Relaxed structures from a DFT study of Ir on Al's site in InAl7N8 (Cm)

They can include metastable forms and reference structures, such as a clean host or a free molecule. Learned potentials proposed many of the starting structures, and made any amorphous part.

A periodic cell (Al27In4IrN32, atomic moments summing to 1.6 μB), relaxed in r2SCAN:
64
Lattice="-5.0701 6.3149 5.4776 5.0701 6.3149 -5.4776 -5.1002 6.3149 -5.4806" pbc="T T T"
Al -0.028 11.016 -8.201
N -0.741 9.471 -7.439
Al -2.628 9.453 -7.309
Ir -2.509 12.633 -7.293
Al -2.628 15.808 -7.309
N -0.45 12.63 -7.239
N -2.999 6.315 -5.48
N 1.909 6.315 -5.46
N -3.177 9.473 -5.455
In 0.002 9.472 -5.488
N 2.107 9.497 -5.492
In -5.081 12.63 -5.485
N -3.178 15.787 -5.455
Al -0.045 6.315 -5.45
Al -5.128 9.477 -5.443
Al -5.128 15.784 -5.443
N -2.972 12.63 -5.289
Al 2.533 7.913 -4.565
N -0.698 7.785 -4.492
Al -2.566 7.888 -4.541
N -5.759 8.004 -4.463
N -5.752 10.944 -4.467
Al -2.528 11.007 -4.485
N -5.751 14.316 -4.467
Al -2.528 14.252 -4.485
N -5.759 17.256 -4.463
N -0.655 11.147 -4.448
N 1.814 4.596 -2.833
Al -0.062 4.728 -2.753
Al -0.063 7.903 -2.753
N 1.814 8.036 -2.834
N -3.181 4.723 -2.725
Al -5.098 7.93 -2.723
N -3.181 7.909 -2.724
Al -5.107 11.035 -2.723
N -3.195 11.023 -2.695
Al -0.012 11.067 -2.708
Al -5.107 14.226 -2.723
N -3.195 14.238 -2.696
N -0.7 6.316 -1.971
N -5.812 9.475 -1.961
N -0.727 12.63 -1.959
Al -2.508 3.167 -1.828
N -0.597 3.152 -1.81
Al -2.604 6.316 -1.822
Al -2.508 9.465 -1.827
N -0.597 9.479 -1.81
Al -7.588 12.63 -1.827
N -5.669 12.63 -1.822
Al -2.614 12.63 -1.833
N -3.134 6.316 0.037
N -2.964 9.45 -0.014
In -5.068 9.474 -0.011
In -0.004 12.63 -0.006
Al -5.073 6.315 0.098
Al -2.537 11.033 0.914
Al -7.636 11.058 0.937
Al -2.529 4.738 0.961
N -5.725 7.798 1.03
Al -2.529 7.894 0.962
N -5.768 11.161 0.986
N -3.172 4.774 2.768
Al -5.083 7.878 2.77
N -3.172 7.857 2.768

A periodic cell (Al27In4IrN32, charge +2), relaxed in r2SCAN:
64
Lattice="-5.0701 6.3149 5.4776 5.0701 6.3149 -5.4776 -5.1002 6.3149 -5.4806" pbc="T T T"
Al -0.008 10.986 -8.23
N -0.738 9.473 -7.435
Al -2.603 9.401 -7.273
Ir -2.55 12.63 -7.344
N -0.553 12.63 -7.277
N -2.973 6.316 -5.479
N 1.916 6.315 -5.454
N -3.172 9.468 -5.452
In 0 9.474 -5.483
N 2.103 9.48 -5.476
N -3.171 15.793 -5.451
Al -0.044 6.316 -5.448
Al -5.125 9.473 -5.445
N -2.993 12.63 -5.44
Al -5.124 15.787 -5.445
Al 2.561 7.9 -4.603
N -0.671 7.787 -4.472
Al -2.551 7.882 -4.531
N -5.753 7.997 -4.471
N -5.756 10.933 -4.462
Al -2.531 10.99 -4.49
N -0.673 11.154 -4.46
N -5.755 14.327 -4.463
Al -2.531 14.271 -4.49
N -5.753 17.264 -4.471
Al -5.077 7.961 -2.752
N -3.183 4.722 -2.714
Al -0.105 4.738 -2.724
N 1.867 4.709 -2.744
N -3.183 7.909 -2.714
Al -0.106 7.894 -2.724
N 1.867 7.923 -2.744
Al -5.107 11.041 -2.721
N -3.194 11.035 -2.715
Al -0.024 11.072 -2.715
Al -5.107 14.219 -2.721
N -3.194 14.226 -2.715
N -0.711 6.315 -1.951
N -5.809 9.473 -1.957
N -0.724 12.631 -1.96
Al -2.508 3.156 -1.824
N -0.588 3.155 -1.812
Al -2.609 6.315 -1.82
Al -7.674 9.545 -1.796
Al -2.509 9.475 -1.824
N -0.588 9.477 -1.812
Al -7.583 12.631 -1.829
N -5.667 12.63 -1.819
Al -2.606 12.63 -1.836
N -3.154 6.315 0.03
In -0.052 6.315 0.021
In -5.07 9.472 -0.006
N -2.966 9.466 0.002
In -10.143 12.631 -0.023
Al -5.077 6.315 0.11
Al -2.509 11.046 0.875
Al -7.62 11.065 0.947
Al -2.535 4.733 0.957
N -5.743 7.792 1.018
Al -2.535 7.898 0.957
N -5.741 11.159 1.006
N -3.179 4.759 2.759
Al -5.094 7.875 2.763
N -3.179 7.873 2.759

A periodic cell (Al27In4IrN32, charge +4), relaxed in r2SCAN:
64
Lattice="-5.0701 6.3149 5.4776 5.0701 6.3149 -5.4776 -5.1002 6.3149 -5.4806" pbc="T T T"
Al -0.008 10.95 -8.244
N -0.748 9.464 -7.435
Al -2.601 9.382 -7.264
Ir -2.556 12.632 -7.304
N -0.62 12.63 -7.285
N 1.912 6.315 -5.458
N -3.177 9.464 -5.458
In 0.004 9.472 -5.486
N 2.107 9.48 -5.467
N -2.923 12.629 -5.479
N -3.176 15.798 -5.457
Al -0.044 6.315 -5.448
Al 2.578 7.889 -4.633
N -0.665 7.787 -4.467
Al -2.553 7.882 -4.529
N -5.746 7.995 -4.478
N -5.732 10.93 -4.463
Al -2.535 10.938 -4.465
N -0.685 11.16 -4.472
N -5.732 14.33 -4.463
Al -2.537 14.322 -4.465
N -5.746 17.265 -4.478
Al -5.077 7.997 -2.766
N -3.192 4.722 -2.712
Al -0.138 4.739 -2.715
N 1.872 4.784 -2.741
N 1.875 7.848 -2.743
N -3.191 7.908 -2.713
Al -0.139 7.893 -2.715
Al -5.104 11.046 -2.71
N -3.191 11.032 -2.71
Al -0.028 11.07 -2.71
Al -5.105 14.213 -2.711
N -3.192 14.229 -2.709
N -5.82 9.481 -1.956
N -0.713 12.631 -1.96
N -0.717 6.316 -1.944
Al -2.51 3.159 -1.816
N -0.586 3.156 -1.815
Al -2.619 6.315 -1.827
Al -2.51 9.472 -1.817
N -0.587 9.476 -1.815
Al -7.672 9.565 -1.785
Al -7.583 12.631 -1.841
N -5.667 12.63 -1.818
Al -2.602 12.63 -1.836
Al -0.023 3.151 0.026
N -3.146 6.315 0.03
In -0.102 6.317 0.027
In -5.066 9.474 -0.008
N -2.962 9.466 0.011
Al -0.023 9.479 0.025
In -10.134 12.63 -0.018
N -8.024 12.631 -0.008
Al -5.045 6.316 0.142
Al -2.493 11.057 0.847
Al -7.624 11.066 0.949
Al -2.532 4.726 0.957
N -5.757 7.786 1.005
Al -2.532 7.905 0.957
N -5.736 11.159 1.01
N -3.181 4.752 2.747
N -3.181 7.88 2.746
Al -5.099 7.876 2.767

A periodic cell (Al27In4IrN32, charge +4, atomic moments summing to 1.6 μB), relaxed in r2SCAN:
64
Lattice="-5.0701 6.3149 5.4776 5.0701 6.3149 -5.4776 -5.1002 6.3149 -5.4806" pbc="T T T"
Al 0.004 10.941 -8.257
N -0.74 9.467 -7.436
Al -2.591 9.365 -7.254
Ir -2.549 12.63 -7.33
N -0.626 12.63 -7.289
Al -0.04 6.315 -5.459
N 1.913 6.316 -5.459
Al -5.122 9.471 -5.456
N -3.174 9.462 -5.452
In 0.004 9.476 -5.485
N 2.105 9.479 -5.468
N -2.972 12.631 -5.508
Al -5.122 15.791 -5.456
N -3.175 15.798 -5.452
Al 2.573 7.889 -4.64
N -0.663 7.785 -4.469
Al -2.549 7.873 -4.526
N -5.754 7.996 -4.48
N -5.743 10.927 -4.461
Al -2.533 10.944 -4.466
N -0.69 11.159 -4.467
N -5.742 14.333 -4.461
Al -2.532 14.317 -4.466
N -5.755 17.266 -4.48
Al -5.066 8.005 -2.78
N -3.187 4.725 -2.71
Al -0.141 4.739 -2.719
N 1.897 4.757 -2.707
N -3.187 7.906 -2.71
Al -0.141 7.892 -2.719
N 1.897 7.874 -2.707
Al -5.101 11.049 -2.713
N -3.192 11.033 -2.713
Al -0.028 11.074 -2.712
Al -5.101 14.212 -2.713
N -3.192 14.228 -2.713
N -5.81 9.479 -1.958
N -0.722 12.63 -1.96
N -0.715 6.315 -1.947
Al -2.512 3.157 -1.818
N -0.584 3.159 -1.815
Al -2.618 6.315 -1.818
Al -2.512 9.475 -1.818
N -0.584 9.472 -1.816
Al -7.66 9.581 -1.776
Al -7.579 12.63 -1.835
N -5.667 12.631 -1.823
Al -2.602 12.631 -1.841
N -3.151 6.316 0.033
In -0.11 6.314 0.027
In -5.067 9.471 -0.007
N -2.966 9.467 0.01
In -10.129 12.631 -0.028
N -8.034 12.63 -0.005
Al -5.053 6.315 0.144
Al -2.498 11.058 0.837
Al -2.536 4.727 0.963
N -5.759 7.787 1.01
Al -2.536 7.904 0.963
Al -7.619 11.072 0.951
N -5.733 11.161 1.009
N -3.184 4.757 2.753
Al -5.097 7.872 2.766
N -3.184 7.874 2.754

A periodic cell (Al27In4IrN32, charge -2), relaxed in r2SCAN:
64
Lattice="-5.0701 6.3149 5.4776 5.0701 6.3149 -5.4776 -5.1002 6.3149 -5.4806" pbc="T T T"
In -0.046 12.633 -10.936
Al -0.126 11.041 -8.129
N -0.673 9.387 -7.423
Al -2.572 9.525 -7.261
Ir -2.463 12.008 -7.275
Al -2.636 15.786 -7.32
N -0.426 12.683 -7.17
In -4.981 12.633 -5.551
N -3.015 6.309 -5.469
N 1.907 6.314 -5.479
In 0.025 9.458 -5.461
N 2.128 9.496 -5.482
Al -0.049 6.311 -5.446
N -3.202 9.416 -5.406
Al -5.135 9.466 -5.427
Al -5.121 15.772 -5.437
N -3.175 15.791 -5.447
N -2.897 12.683 -5.293
Al -2.5 11.027 -4.572
N -0.711 7.769 -4.482
Al -2.576 7.868 -4.514
Al 2.512 7.902 -4.486
N -5.728 10.966 -4.48
N -5.729 14.289 -4.477
Al -2.493 14.262 -4.489
N -5.751 17.24 -4.458
N -5.773 8.001 -4.439
N -0.622 11.141 -4.423
N 1.678 4.419 -2.986
Al -0.124 4.736 -2.764
N 1.776 8.115 -2.84
N -3.214 4.716 -2.71
Al -5.133 7.915 -2.686
N -3.2 7.904 -2.71
Al -0.02 7.896 -2.743
Al -5.086 11.031 -2.736
N -3.174 11.022 -2.721
Al 0.012 11.059 -2.691
Al -5.073 14.189 -2.737
N -3.169 14.228 -2.704
N -0.755 6.323 -1.974
N -5.807 9.493 -1.953
Al -2.595 12.625 -1.85
N -0.704 12.635 -1.948
Al -2.528 3.164 -1.818
N -0.619 3.151 -1.792
Al -2.65 6.313 -1.799
Al -2.501 9.461 -1.847
N -0.603 9.485 -1.796
Al -7.576 12.639 -1.811
N -5.653 12.612 -1.819
N -2.945 9.437 -0.036
In -5.049 9.489 -0.003
Al -5.076 6.33 0.117
N -3.126 6.319 0.072
Al -2.532 11.037 0.891
Al -2.511 4.743 0.973
Al -2.51 7.893 0.983
Al -7.677 11.053 0.951
N -5.817 11.164 0.969
N -5.688 7.828 1.064
N -3.15 4.794 2.788
Al -5.042 7.9 2.796
N -3.135 7.864 2.802

A periodic cell (Al27In4IrN32, charge -2, atomic moments summing to 1.7 μB), relaxed in r2SCAN:
64
Lattice="-5.0701 6.3149 5.4776 5.0701 6.3149 -5.4776 -5.1002 6.3149 -5.4806" pbc="T T T"
Al -0.043 11.042 -8.205
Ir -2.371 12.63 -7.704
N -0.743 9.47 -7.438
Al -2.634 9.456 -7.295
Al -2.634 15.805 -7.295
N -0.285 12.63 -7.23
N -3.005 6.316 -5.472
Al -0.048 6.316 -5.457
In 5.054 6.316 -5.476
Al -5.121 9.496 -5.454
In 0.028 9.463 -5.482
N 2.127 9.463 -5.457
In -5.006 12.63 -5.54
Al -5.119 15.764 -5.454
N -3.172 9.479 -5.448
Al -0.028 12.631 -5.383
N -3.171 15.782 -5.448
N -2.982 12.63 -5.233
N -0.714 7.781 -4.501
Al 2.566 7.813 -4.454
Al -2.578 7.899 -4.531
N -5.71 8.034 -4.492
N -5.749 10.958 -4.477
Al -2.54 11.047 -4.493
Al -2.541 14.214 -4.493
N -5.749 14.302 -4.478
N -5.71 17.226 -4.492
N -0.652 11.135 -4.441
N 1.73 4.51 -2.815
N 1.73 8.121 -2.815
N -3.174 4.695 -2.72
Al -0.099 4.733 -2.743
Al -5.113 7.904 -2.727
N -3.174 7.936 -2.721
Al -0.1 7.899 -2.743
Al -5.106 11.033 -2.736
N -3.2 11.01 -2.684
Al -0.016 11.062 -2.705
Al -5.107 14.228 -2.736
N -3.201 14.251 -2.684
N -0.765 6.315 -1.971
N -5.813 9.475 -1.96
N -0.734 12.63 -1.962
N -0.616 3.142 -1.805
Al -2.516 3.151 -1.8
Al -2.672 6.316 -1.81
Al -2.516 9.479 -1.801
N -0.616 9.489 -1.804
Al -7.592 12.631 -1.818
N -5.679 12.63 -1.829
Al -2.631 12.63 -1.843
In -5.04 9.482 -0.005
N -2.942 9.484 0.02
N -3.192 12.631 -0.028
N -3.137 6.315 0.07
Al -7.648 11.047 0.947
Al -2.521 4.729 0.967
N -5.723 7.811 1.037
Al -2.521 7.902 0.966
Al -2.504 11.133 1.023
N -5.784 11.165 0.977
N -3.174 4.782 2.783
N -3.174 7.85 2.782
Al -5.086 7.884 2.772

A periodic cell (Al27In4IrN32, charge -4), relaxed in r2SCAN:
64
Lattice="-5.0701 6.3149 5.4776 5.0701 6.3149 -5.4776 -5.1002 6.3149 -5.4806" pbc="T T T"
Al -0.036 11.014 -8.181
N -0.723 9.448 -7.413
Al -2.624 9.483 -7.311
Al -2.612 15.675 -7.264
N -0.16 12.589 -7.244
Ir -2.81 13.252 -7.104
N 2.168 9.536 -5.589
N -2.986 6.335 -5.468
In 0.077 9.409 -5.45
Al -5.102 9.486 -5.454
In -5.088 18.911 -5.475
Al -0.014 6.314 -5.446
N -3.154 9.441 -5.447
Al -0.046 12.595 -5.401
Al -5.105 15.777 -5.43
N -3.196 15.919 -5.392
N -2.938 12.496 -5.104
Al -2.53 14.214 -4.676
Al 2.584 7.928 -4.634
N -0.696 7.744 -4.465
Al -2.55 7.885 -4.504
N -5.721 8.001 -4.5
N -5.712 10.966 -4.494
N -5.737 14.299 -4.464
Al -2.49 10.938 -4.442
N -0.604 11.079 -4.421
N -5.781 17.248 -4.447
N 1.729 8.355 -3.153
N 1.778 4.525 -2.835
N -3.193 4.668 -2.766
Al -5.07 11.042 -2.751
Al -0.038 4.756 -2.738
Al 0.035 7.805 -2.663
Al -5.188 7.883 -2.691
N -3.211 7.959 -2.738
N -3.165 10.985 -2.654
Al 0.054 11.014 -2.69
Al -5.066 14.224 -2.741
N -3.164 14.231 -2.731
N -0.936 6.252 -2.018
N -5.771 9.517 -1.973
N -0.69 12.607 -1.966
Al -2.479 3.163 -1.903
Al -2.586 12.623 -1.883
N -0.577 3.123 -1.819
Al -2.837 6.296 -1.813
Al -2.488 9.434 -1.802
N -0.596 9.467 -1.775
Al -7.561 12.623 -1.811
N -5.636 12.635 -1.822
In 0.109 6.353 -0.156
N -2.948 9.433 0.008
In -5.051 9.457 -0.021
N -3.134 12.627 -0.022
N -3.14 6.307 0.119
Al -2.492 4.729 0.977
N -5.704 7.792 1.031
Al -2.508 7.871 0.981
Al -2.559 11.041 0.989
Al -7.603 11.093 0.962
N -5.735 11.158 0.966
N -3.12 4.786 2.806
N -3.145 7.844 2.796
Al -5.055 7.87 2.758

A periodic cell (Al27In4IrN32, charge -3, atomic moments summing to 0.8 μB), relaxed in r2SCAN:
64
Lattice="-5.0701 6.3149 5.4776 5.0701 6.3149 -5.4776 -5.1002 6.3149 -5.4806" pbc="T T T"
In -0.045 12.636 -10.936
Al -0.176 11.063 -8.132
N -0.683 9.386 -7.435
Al -2.585 9.56 -7.264
Ir -2.531 12.009 -7.268
Al -2.629 15.779 -7.311
N -0.348 12.696 -7.188
In -4.95 12.608 -5.599
N -3.013 6.304 -5.467
In 0.02 9.466 -5.479
N 2.123 9.496 -5.466
Al -0.041 6.307 -5.445
N -3.204 9.395 -5.399
Al -5.13 9.468 -5.425
Al -5.115 15.761 -5.442
N -3.169 15.793 -5.442
N -2.914 12.703 -5.194
Al -2.506 11.032 -4.599
N -0.699 7.773 -4.495
Al -2.565 7.864 -4.516
Al 2.512 7.89 -4.476
N -5.727 10.966 -4.479
N -5.72 14.274 -4.49
Al -2.496 14.273 -4.462
N -5.739 17.232 -4.48
N -5.775 8.002 -4.437
N -0.621 11.14 -4.425
N 1.657 4.343 -3.052
N 1.771 8.113 -2.832
N -3.23 4.705 -2.712
Al -0.093 4.751 -2.74
Al -5.12 7.917 -2.687
N -3.19 7.919 -2.726
Al -0.029 7.887 -2.744
Al -5.077 11.031 -2.739
N -3.168 11.016 -2.718
Al 0.015 11.061 -2.696
Al -5.072 14.19 -2.745
N -3.169 14.245 -2.676
N -0.814 6.335 -1.991
N -0.701 12.638 -1.951
N -5.801 9.495 -1.948
Al -2.492 9.459 -1.857
Al -2.595 12.625 -1.857
Al -2.529 3.177 -1.803
N -0.626 3.151 -1.777
Al -2.706 6.314 -1.8
N -0.595 9.487 -1.803
Al -7.573 12.637 -1.808
N -5.65 12.61 -1.82
N -2.928 9.425 -0.055
In -5.027 9.505 0.007
N -3.158 12.627 -0.006
Al -5.096 6.337 0.104
N -3.132 6.315 0.088
Al -2.517 11.033 0.905
Al -2.508 4.747 0.979
Al -2.501 7.89 0.982
Al -7.675 11.052 0.965
N -5.817 11.171 0.977
N -5.685 7.842 1.068
N -3.146 4.787 2.796
Al -5.034 7.911 2.799
N -3.131 7.854 2.806

A periodic cell (Al27In4IrN32, charge -1, atomic moments summing to 2.4 μB), relaxed in r2SCAN:
64
Lattice="-5.0701 6.3149 5.4776 5.0701 6.3149 -5.4776 -5.1002 6.3149 -5.4806" pbc="T T T"
Al -0.018 11.027 -8.197
N -0.742 9.471 -7.439
Ir -2.392 12.638 -7.423
Al -2.635 9.46 -7.308
Al -2.635 15.801 -7.308
N -0.264 12.628 -7.241
N -3.002 6.316 -5.474
N 1.907 6.316 -5.456
In 5.062 6.316 -5.474
N -3.178 9.476 -5.454
In 0.003 9.478 -5.485
N 2.106 9.493 -5.485
N -3.178 15.785 -5.453
Al -0.042 6.316 -5.447
Al -5.127 9.478 -5.443
Al -5.128 15.783 -5.443
N -3.015 12.63 -5.307
N -0.699 7.786 -4.498
Al -2.564 7.897 -4.54
Al 2.529 7.904 -4.525
N -5.755 8.011 -4.463
N -5.751 10.943 -4.467
Al -2.547 11.041 -4.502
Al -2.547 14.219 -4.503
N -5.751 14.317 -4.467
N -5.754 17.25 -4.463
N -0.663 11.153 -4.447
N 1.773 4.562 -2.825
N 1.77 8.073 -2.828
N -3.164 4.695 -2.735
Al -0.077 4.736 -2.743
Al -5.09 7.917 -2.718
N -3.165 7.935 -2.734
Al -0.08 7.895 -2.743
Al -5.107 11.034 -2.726
N -3.197 11.027 -2.692
Al -0.018 11.067 -2.707
Al -5.107 14.226 -2.726
N -3.197 14.234 -2.692
N -0.752 6.315 -1.977
N -5.812 9.474 -1.962
N -0.729 12.63 -1.953
N -0.605 3.143 -1.803
Al -2.509 3.157 -1.825
Al -2.659 6.315 -1.824
Al -2.509 9.474 -1.824
N -0.606 9.488 -1.803
Al -7.591 12.63 -1.821
N -5.672 12.63 -1.82
Al -2.619 12.63 -1.827
In 0.021 6.315 -0.036
In -5.068 9.468 -0.008
N -2.964 9.454 -0.007
Al -5.062 6.315 0.09
N -3.119 6.316 0.063
Al -7.633 11.049 0.937
Al -2.523 4.736 0.967
N -5.733 7.792 1.03
Al -2.523 7.895 0.967
Al -2.541 11.042 0.954
N -5.768 11.16 0.98
N -3.176 4.778 2.773
Al -5.088 7.879 2.77
N -3.176 7.854 2.774

A periodic cell (Al27In4IrN32, charge +1, atomic moments summing to 0.8 μB), relaxed in r2SCAN:
64
Lattice="-5.0701 6.3149 5.4776 5.0701 6.3149 -5.4776 -5.1002 6.3149 -5.4806" pbc="T T T"
Al -0.019 11.007 -8.212
N -0.747 9.478 -7.44
Al -2.624 9.442 -7.297
Ir -2.523 12.63 -7.319
Al -2.624 15.819 -7.297
N -0.5 12.63 -7.224
Al -0.047 6.315 -5.453
N 1.909 6.316 -5.472
N -3.174 9.48 -5.456
In 0.002 9.471 -5.489
N 2.108 9.487 -5.481
In -5.087 12.63 -5.474
N -3.174 15.781 -5.455
Al -5.125 9.478 -5.443
Al -5.125 15.783 -5.443
N -2.945 12.63 -5.342
Al 2.544 7.895 -4.59
N -0.694 7.784 -4.489
Al -2.564 7.887 -4.54
N -5.757 8 -4.466
N -5.748 10.943 -4.468
Al -2.521 11.001 -4.476
N -5.748 14.317 -4.468
Al -2.521 14.26 -4.476
N -5.757 17.261 -4.465
N -0.656 11.144 -4.446
N 1.827 4.694 -2.811
N 1.827 7.937 -2.811
N -3.185 4.724 -2.719
Al -0.093 4.746 -2.746
Al -5.089 7.939 -2.735
N -3.185 7.907 -2.719
Al -0.093 7.885 -2.746
Al -5.11 11.036 -2.723
N -3.195 11.023 -2.7
Al -0.016 11.064 -2.707
Al -5.11 14.225 -2.723
N -3.195 14.238 -2.7
N -0.717 6.316 -1.952
N -5.818 9.468 -1.962
N -0.725 12.63 -1.962
Al -2.507 3.165 -1.824
N -0.588 3.161 -1.813
Al -2.612 6.315 -1.815
Al -2.507 9.466 -1.824
N -0.588 9.47 -1.812
Al -7.585 12.63 -1.828
N -5.67 12.63 -1.823
Al -2.612 12.63 -1.839
N -3.142 6.316 0.041
In -5.068 9.475 -0.011
N -2.963 9.46 -0.004
N -8.061 12.63 -0.005
Al -5.069 6.315 0.121
Al -7.634 11.059 0.937
Al -2.526 11.051 0.888
Al -2.526 4.736 0.958
N -5.725 7.802 1.032
Al -2.525 7.896 0.958
N -5.764 11.161 0.989
N -3.175 4.759 2.762
Al -5.086 7.881 2.771
N -3.175 7.872 2.762
In -5.061 6.316 5.463

A periodic cell (Al27In4IrN32, charge +3, atomic moments summing to 0.8 μB), relaxed in r2SCAN:
64
Lattice="-5.0701 6.3149 5.4776 5.0701 6.3149 -5.4776 -5.1002 6.3149 -5.4806" pbc="T T T"
Al -0.007 10.964 -8.236
N -0.744 9.468 -7.433
Al -2.602 9.386 -7.264
Ir -2.556 12.631 -7.315
N -0.597 12.631 -7.278
N -2.968 6.316 -5.479
N 1.913 6.317 -5.457
N -3.175 9.465 -5.453
In 0.002 9.471 -5.482
N 2.105 9.479 -5.467
N -2.956 12.631 -5.464
N -3.175 15.797 -5.452
Al -0.045 6.316 -5.447
Al -5.124 9.466 -5.447
Al -5.124 15.795 -5.447
Al 2.57 7.891 -4.618
N -0.669 7.787 -4.466
Al -2.552 7.877 -4.528
N -5.752 7.995 -4.47
N -5.742 10.93 -4.461
Al -2.533 10.956 -4.473
N -0.682 11.156 -4.464
N -5.743 14.331 -4.461
Al -2.534 14.305 -4.472
N -5.753 17.266 -4.47
Al -5.077 7.984 -2.758
N -3.188 4.726 -2.708
Al -0.125 4.739 -2.718
N 1.873 4.751 -2.734
N -3.188 7.907 -2.709
Al -0.124 7.894 -2.719
N 1.873 7.882 -2.734
Al -5.105 11.047 -2.713
N -3.193 11.032 -2.711
Al -0.029 11.072 -2.71
Al -5.106 14.215 -2.713
N -3.194 14.23 -2.71
N -5.814 9.48 -1.955
N -0.723 12.63 -1.959
N -0.713 6.317 -1.943
Al -2.512 3.158 -1.816
N -0.589 3.158 -1.811
Al -2.615 6.316 -1.817
Al -2.511 9.474 -1.816
N -0.588 9.474 -1.81
Al -7.671 9.561 -1.786
Al -7.584 12.631 -1.83
N -5.67 12.631 -1.817
Al -2.605 12.631 -1.836
N -3.152 6.316 0.036
In -0.087 6.316 0.03
In -5.068 9.477 -0.004
N -2.965 9.468 0.01
In -10.138 12.631 -0.022
Al -5.061 6.317 0.134
Al -2.501 11.056 0.859
Al -2.533 4.728 0.961
N -5.753 7.792 1.014
Al -2.534 7.905 0.961
Al -7.623 11.07 0.95
N -5.74 11.161 1.012
N -3.184 4.756 2.755
Al -5.1 7.875 2.768
N -3.185 7.876 2.755

A periodic cell (Al27In4IrN32, atomic moments summing to 1.6 μB), relaxed in r2SCAN:
64
Lattice="-5.0701 6.3149 5.4776 5.0701 6.3149 -5.4776 -5.1002 6.3149 -5.4806" pbc="T T T"
Al -0.035 11.039 -8.195
N -0.74 9.471 -7.433
Al -2.633 9.496 -7.34
Al -2.524 12.632 -7.298
N -0.608 12.625 -7.287
Al -2.637 15.796 -7.3
N -3.285 9.667 -5.558
N 1.923 6.318 -5.46
In -0.03 9.435 -5.47
N 2.097 9.461 -5.473
In -5.087 12.623 -5.464
N -2.983 12.662 -5.47
Al -0.041 12.619 -5.438
Al -5.119 15.79 -5.43
N -3.175 15.777 -5.447
Ir -2.613 7.93 -4.52
Al 2.548 7.886 -4.524
N -5.722 8.005 -4.464
N -5.791 10.949 -4.458
Al -2.557 11.09 -4.521
N -0.678 11.142 -4.469
Al -2.546 14.217 -4.521
N -5.759 14.321 -4.465
N -5.743 17.271 -4.464
N -0.584 7.691 -4.437
N -3.19 4.729 -2.714
Al -0.016 4.752 -2.723
N 1.896 4.779 -2.731
Al -5.129 7.919 -2.688
Al -0.007 7.861 -2.674
N 1.904 7.878 -2.713
Al -5.105 11.027 -2.732
N -3.188 11.043 -2.712
Al -0.022 11.067 -2.725
Al -5.101 14.228 -2.727
N -3.191 14.234 -2.717
N -3.231 7.95 -2.496
N -5.825 9.486 -1.953
N -0.72 12.63 -1.959
N -0.72 6.302 -1.935
Al -7.564 12.619 -1.904
Al -2.521 3.159 -1.832
N -0.611 3.155 -1.832
Al -2.602 6.306 -1.794
Al -2.485 9.514 -1.782
N -0.573 9.475 -1.806
N -5.651 12.626 -1.842
Al -2.608 12.642 -1.83
N -8.007 12.486 -0.115
Al -0.081 3.193 0.014
N -3.166 6.308 0.049
In -5.055 9.444 -0.014
N -2.952 9.497 0.041
In -10.119 12.625 -0.019
Al -5.094 12.564 0.007
Al -2.559 4.729 0.952
N -5.74 7.772 1.012
Al -2.535 7.9 0.951
Al -7.589 11.013 0.964
N -5.722 11.122 1.012
Al -2.522 11.074 0.96
N -3.188 4.741 2.745
Al -5.095 7.877 2.753
N -3.177 7.884 2.759

A periodic cell (Al27In4IrN32, charge +2), relaxed in r2SCAN:
64
Lattice="-5.0701 6.3149 5.4776 5.0701 6.3149 -5.4776 -5.1002 6.3149 -5.4806" pbc="T T T"
Al -0.032 11.045 -8.191
Al -2.594 9.492 -7.383
N -0.724 9.476 -7.425
Al -2.522 12.638 -7.294
N -0.601 12.633 -7.284
Al -2.627 15.805 -7.295
In 0.029 9.494 -5.49
N 2.131 9.476 -5.457
N -3.213 9.557 -5.477
In -5.085 12.645 -5.47
N -2.98 12.652 -5.468
N 1.909 6.333 -5.439
Al -0.033 12.643 -5.433
Al -5.116 15.793 -5.422
N -3.167 15.804 -5.445
N -0.694 7.767 -4.463
Al 2.554 7.896 -4.514
N -5.702 7.999 -4.467
Ir -2.67 7.965 -4.515
N -5.765 10.961 -4.459
Al -2.51 11.144 -4.48
N -0.651 11.159 -4.459
Al -2.542 14.225 -4.514
N -5.755 14.328 -4.459
N -5.76 17.259 -4.45
N -3.186 4.729 -2.702
Al -0.011 4.762 -2.718
N 1.899 4.771 -2.704
Al -5.175 7.91 -2.688
Al -0.009 7.888 -2.669
N 1.898 7.889 -2.715
Al -5.099 11.036 -2.725
N -3.18 11.047 -2.706
Al -0.006 11.083 -2.715
Al -5.091 14.233 -2.726
N -3.186 14.239 -2.712
N -3.207 7.931 -2.633
N -0.714 6.322 -1.95
N -5.809 9.485 -1.955
N -0.725 12.64 -1.964
Al -7.551 12.642 -1.89
Al -2.508 3.155 -1.828
N -0.591 3.169 -1.82
Al -2.577 6.265 -1.773
N -0.568 9.489 -1.804
Al -2.46 9.553 -1.769
N -5.655 12.634 -1.823
Al -2.615 12.657 -1.819
Al -0.132 3.191 0.019
N -3.156 6.327 0.039
In -5.073 9.465 0
N -2.965 9.486 0.022
N -8.037 12.596 -0.01
Al -5.099 12.586 0.006
In -0.026 12.597 -0.023
Al -2.539 4.753 0.971
N -5.739 7.786 1.02
Al -2.528 7.906 0.955
Al -7.584 11.002 0.999
Al -2.541 11.066 0.966
N -5.727 11.158 1.019
N -3.17 4.77 2.78
Al -5.091 7.887 2.757
N -3.169 7.889 2.774
